Relaxed structures: Ti2PtAl3

One point defect at a time was put into Ti2PtAl3: Al vacancy (next to 4 Al, 4 Pt and 4 Ti); Pt vacancy. The perfect cell has 36 atoms. Its lattice was held, and the atoms relaxed.

Ti2PtAl3 (Cmmm), relaxed in r2SCAN+SOC:
{"group": "Cmmm", "cell": {"a": 3.817, "b": 12.034, "c": 4.004}, "sites": [["Al", "2a", 0, 0, 0], ["Al", "4j", 0, 0.1618, 0.5], ["Pt", "2c", 0, 0.5, 0.5], ["Ti", "4i", 0, 0.3344, 0]]}

A neutral Al vacancy (next to 4 Al, 4 Pt and 4 Ti) in Ti2PtAl3 (Cmmm), 36-atom cell, relaxed in r2SCAN:
{"group": "Cmmm", "cell": {"a": 11.431, "b": 12.053, "c": 8.02}, "sites": [["Al", "2d", 0, 0, 0.5], ["Al", "4g", 0.1557, 0.5, 0], ["Al", "4h", 0.1616, 0.5, 0.5], ["Al", "8n", 0, 0.1531, 0.2466], ["Al", "16r", 0.165, 0.3355, 0.2495], ["Pt", "4l", 0, 0.5, 0.2509], ["Pt", "8o", 0.172, 0, 0.2529], ["Ti", "4i", 0, 0.3238, 0], ["Ti", "4j", 0, 0.3299, 0.5], ["Ti", "8p", 0.1676, 0.1557, 0], ["Ti", "8q", 0.1678, 0.1648, 0.5]]}

A neutral Al vacancy (next to 4 Al, 4 Pt and 4 Ti) in Ti2PtAl3 (Cmmm), 36-atom cell, relaxed in PBEsol:
{"group": "Cmmm", "cell": {"a": 11.342, "b": 12.016, "c": 8.006}, "sites": [["Al", "2d", 0, 0, 0.5], ["Al", "4g", 0.1559, 0.5, 0], ["Al", "4h", 0.1613, 0.5, 0.5], ["Al", "8n", 0, 0.1522, 0.2454], ["Al", "16r", 0.1648, 0.3351, 0.2493], ["Pt", "4l", 0, 0.5, 0.2512], ["Pt", "8o", 0.1723, 0, 0.2528], ["Ti", "4i", 0, 0.3232, 0], ["Ti", "4j", 0, 0.3289, 0.5], ["Ti", "8p", 0.1678, 0.1561, 0], ["Ti", "8q", 0.1679, 0.1648, 0.5]]}

A neutral Al vacancy (next to 4 Al, 4 Pt and 4 Ti) in Ti2PtAl3 (Cmmm), 36-atom cell, relaxed in r2SCAN+SOC:
{"group": "Cmmm", "cell": {"a": 11.45, "b": 12.034, "c": 8.009}, "sites": [["Al", "2d", 0, 0, 0.5], ["Al", "4g", 0.1555, 0.5, 0], ["Al", "4h", 0.1617, 0.5, 0.5], ["Al", "8n", 0, 0.1527, 0.2464], ["Al", "16r", 0.165, 0.3356, 0.2495], ["Pt", "4l", 0, 0.5, 0.251], ["Pt", "8o", 0.172, 0, 0.2529], ["Ti", "4i", 0, 0.3239, 0], ["Ti", "4j", 0, 0.3302, 0.5], ["Ti", "8p", 0.1675, 0.1552, 0], ["Ti", "8q", 0.1678, 0.1646, 0.5]]}

A neutral Pt vacancy in Ti2PtAl3 (Cmmm), 36-atom cell, relaxed in r2SCAN:
{"group": "Cmmm", "cell": {"a": 11.431, "b": 12.053, "c": 8.02}, "sites": [["Al", "4i", 0, 0.3376, 0], ["Al", "4j", 0, 0.3373, 0.5], ["Al", "4l", 0, 0.5, 0.2503], ["Al", "8o", 0.1681, 0, 0.2445], ["Al", "8p", 0.1655, 0.1638, 0], ["Al", "8q", 0.1676, 0.163, 0.5], ["Pt", "2a", 0, 0, 0], ["Pt", "4g", 0.1668, 0.5, 0], ["Pt", "4h", 0.169, 0.5, 0.5], ["Ti", "8n", 0, 0.1666, 0.255], ["Ti", "16r", 0.1665, 0.3348, 0.2499]]}

A neutral Pt vacancy in Ti2PtAl3 (Cmmm), 36-atom cell, relaxed in PBEsol:
{"group": "Cmmm", "cell": {"a": 11.342, "b": 12.016, "c": 8.006}, "sites": [["Al", "4i", 0, 0.3377, 0], ["Al", "4j", 0, 0.3375, 0.5], ["Al", "4l", 0, 0.5, 0.2503], ["Al", "8o", 0.1667, 0, 0.2463], ["Al", "8p", 0.1654, 0.1637, 0], ["Al", "8q", 0.167, 0.1631, 0.5], ["Pt", "2a", 0, 0, 0], ["Pt", "4g", 0.1671, 0.5, 0], ["Pt", "4h", 0.1689, 0.5, 0.5], ["Ti", "8n", 0, 0.1677, 0.2548], ["Ti", "16r", 0.1669, 0.3347, 0.2499]]}

A neutral Pt vacancy in Ti2PtAl3 (Cmmm), 36-atom cell, relaxed in r2SCAN+SOC:
{"group": "Cmmm", "cell": {"a": 11.45, "b": 12.034, "c": 8.009}, "sites": [["Al", "4i", 0, 0.3377, 0], ["Al", "4j", 0, 0.3374, 0.5], ["Al", "4l", 0, 0.5, 0.2504], ["Al", "8o", 0.1682, 0, 0.2444], ["Al", "8p", 0.1655, 0.1637, 0], ["Al", "8q", 0.1676, 0.1629, 0.5], ["Pt", "2a", 0, 0, 0], ["Pt", "4g", 0.1667, 0.5, 0], ["Pt", "4h", 0.169, 0.5, 0.5], ["Ti", "8n", 0, 0.1665, 0.2549], ["Ti", "16r", 0.1665, 0.335, 0.2499]]}
